Relaxed structures: Zn0.5Cd0.5Se/Hg0.375Cd0.375Mg0.25S0.625Se0.375 on InP(001)

Each layer is strained to the substrate's lattice, and an alloy is one quasirandom cell.

Bulk Hg0.375Cd0.375Mg0.25S0.625Se0.375, strained in its (001) plane (6 Cd, 6 Hg, 4 Mg, 10 S and 6 Se atoms), relaxed in r2SCAN+rVV10:
32
Lattice="8.3226 0 0 0 8.3226 0 0 0 11.9475" pbc="T T T"
Mg 4.234 4.225 0.711
Hg 4.207 8.246 0.656
Cd 8.273 4.176 0.796
Hg 8.267 8.317 0.763
Se 2.161 4.194 2.211
S 6.17 4.21 2.207
Se 2.105 8.295 2.294
S 6.212 8.287 2.28
Hg 6.199 2.101 3.676
Cd 2.133 2.11 3.808
Cd 6.247 6.228 3.78
Cd 2.062 6.215 3.891
S 4.188 2.105 5.281
Se 8.299 2.14 5.319
S 8.291 6.146 5.31
S 4.183 6.227 5.269
Hg 4.17 0.007 6.723
Cd 4.17 4.169 6.753
Mg 8.32 4.222 6.824
Hg 8.313 8.246 6.789
S 2.047 4.114 8.176
S 6.277 4.283 8.168
S 2.106 0.005 8.26
S 6.213 8.264 8.263
Mg 2.083 2.08 9.556
Hg 6.233 2.14 9.594
Mg 6.166 6.242 9.634
Cd 2.152 6.199 9.67
Se 0.066 2.106 11.123
S 4.237 6.141 11.13
Se 8.258 6.222 11.091
Se 4.089 2.148 11.154

A superlattice of the two layers (22 Cd, 9 Hg, 5 Mg, 15 S, 33 Se and 12 Zn atoms), relaxed in r2SCAN:
96
Lattice="8.3226 0 0 0 8.3226 0 0 0 35.5158" pbc="T T T"
Cd 4.149 0.024 0.819
Cd 0.008 4.201 0.828
Cd 4.15 4.151 0.816
Zn 0.013 8.284 0.787
Se 6.366 0.092 2.242
Se 1.958 8.31 2.308
Se 6.237 4.075 2.395
Se 2.082 4.171 2.449
Zn 2.042 2.039 3.708
Zn 6.288 2.037 3.723
Zn 2.047 6.281 3.732
Cd 6.281 6.297 3.801
Se 4.158 1.954 4.996
Se 0.011 2.074 5.123
Se 4.029 6.348 5.158
Se 0.14 6.237 5.27
Zn 0.038 0.038 6.528
Zn 4.121 0.042 6.527
Zn 0.036 4.11 6.537
Cd 4.112 4.097 6.541
Se 6.244 0.005 7.791
Se 2.077 0.125 7.921
Se 6.358 4.16 7.929
Se 1.95 4.042 8.062
Cd 2.032 6.294 9.444
Zn 2.045 2.035 9.457
Cd 6.308 2.031 9.476
Cd 6.306 6.296 9.466
Se 4.051 2.065 10.839
Se 0.14 1.929 11.003
Se 4.162 6.241 10.978
Se 0.015 6.367 11.145
Cd 4.101 0.04 12.519
Cd 0.059 4.103 12.493
Cd 4.087 4.105 12.495
Zn 0.06 0.033 12.576
Se 6.334 0.13 13.93
Se 6.233 4.021 13.998
Se 1.993 0.003 14.112
Se 2.075 4.152 14.185
Zn 6.244 2.054 15.437
Cd 6.244 6.258 15.379
Zn 2.073 2.058 15.499
Zn 2.059 6.26 15.486
Se 4.184 2.111 16.807
Se 8.295 2.09 16.799
Se 0.071 6.228 16.887
Se 4.074 6.173 16.875
Mg 4.215 4.129 18.413
Hg 4.186 8.317 18.412
Hg 8.272 0.032 18.46
Cd 8.281 4.129 18.468
Se 2.151 4.14 19.912
S 6.17 4.195 19.877
Se 2.078 0.003 20.028
S 6.223 8.292 19.986
Hg 6.208 2.104 21.38
Cd 6.241 6.213 21.459
Cd 2.11 2.11 21.573
Cd 2.057 6.197 21.553
S 4.174 6.22 22.943
S 4.196 2.102 22.988
S 8.289 6.149 22.991
Se 8.274 2.15 23.057
Cd 4.165 4.174 24.442
Hg 4.171 8.313 24.41
Mg 8.308 4.249 24.52
Hg 8.309 8.234 24.493
S 2.04 4.116 25.855
S 6.27 4.293 25.855
S 2.11 0.004 25.955
S 6.206 8.266 25.962
Mg 2.104 2.089 27.229
Hg 6.244 2.151 27.284
Mg 6.156 6.242 27.314
Cd 2.148 6.191 27.356
Se 0.085 2.117 28.794
Se 4.095 2.194 28.841
S 4.238 6.127 28.807
Se 8.247 6.214 28.758
Hg 4.216 8.261 30.223
Cd 8.273 4.18 30.422
Mg 4.248 4.253 30.379
Hg 8.268 8.316 30.362
Se 2.154 4.237 31.854
S 6.19 4.222 31.869
Se 2.12 8.283 31.861
S 6.207 8.292 31.862
Hg 6.2 2.081 33.298
Cd 2.144 2.098 33.359
Cd 6.255 6.27 33.408
Cd 2.066 6.263 33.535
Se 0.013 1.988 34.901
S 4.165 2.092 34.864
S 4.195 6.245 34.904
S 8.29 6.356 34.966
